Relaxed crystal structures

CsDyS2 (R-3m), relaxed in r2SCAN+rVV10:
{"group": "R-3m", "cell": {"a": 4.052, "c": 24.055}, "sites": [["Cs", "3a", 0, 0, 0], ["Dy", "3b", 0, 0, 0.5], ["S", "6c", 0, 0, 0.2276]]}

CsPrS2 (R-3m), relaxed in r2SCAN+rVV10:
{"group": "R-3m", "cell": {"a": 4.244, "c": 24.177}, "sites": [["Cs", "3a", 0, 0, 0], ["Pr", "3b", 0, 0, 0.5], ["S", "6c", 0, 0, 0.23]]}

KPrS2 (R-3m), relaxed in r2SCAN+rVV10:
{"group": "R-3m", "cell": {"a": 4.207, "c": 21.873}, "sites": [["K", "3a", 0, 0, 0], ["Pr", "3b", 0, 0, 0.5], ["S", "6c", 0, 0, 0.2376]]}

CsAcS2 (R-3m), relaxed in r2SCAN+rVV10:
{"group": "R-3m", "cell": {"a": 4.453, "c": 24.172}, "sites": [["Cs", "3a", 0, 0, 0], ["Ac", "3b", 0, 0, 0.5], ["S", "6c", 0, 0, 0.2316]]}

KAcS2 (R-3m), relaxed in r2SCAN+rVV10:
{"group": "R-3m", "cell": {"a": 4.41, "c": 21.869}, "sites": [["K", "3a", 0, 0, 0], ["Ac", "3b", 0, 0, 0.5], ["S", "6c", 0, 0, 0.2394]]}

KAcS2 (P63/mmc), relaxed in r2SCAN+rVV10:
{"group": "P6_3/mmc", "cell": {"a": 4.389, "c": 14.815}, "sites": [["K", "2d", "1/3", "2/3", 0.75], ["Ac", "2a", 0, 0, 0], ["S", "4f", "1/3", "2/3", 0.1083]]}

KAcS2 (Fd-3m), relaxed in r2SCAN+rVV10:
{"group": "Fd-3m", "origin": 2, "cell": {"a": 12.504}, "sites": [["K", "16c", 0, 0, 0], ["Ac", "16d", 0.5, 0.5, 0.5], ["S", "32e", 0.2601, 0.2601, 0.2601]]}

KAcS2 (P4/mmm), relaxed in r2SCAN+rVV10:
{"group": "P4/mmm", "cell": {"a": 3.726, "c": 7.657}, "sites": [["Ac", "1a", 0, 0, 0], ["K", "1b", 0, 0, 0.5], ["S", "2h", 0.5, 0.5, 0.221]]}

KAcS2 (I41/amd), relaxed in r2SCAN+rVV10:
{"group": "I4_1/amd", "origin": 2, "cell": {"a": 6.11, "c": 12.785}, "sites": [["K", "4a", 0, 0.75, 0.125], ["Ac", "4b", 0, 0.25, 0.375], ["S", "8e", 0, 0.25, 0.143]]}
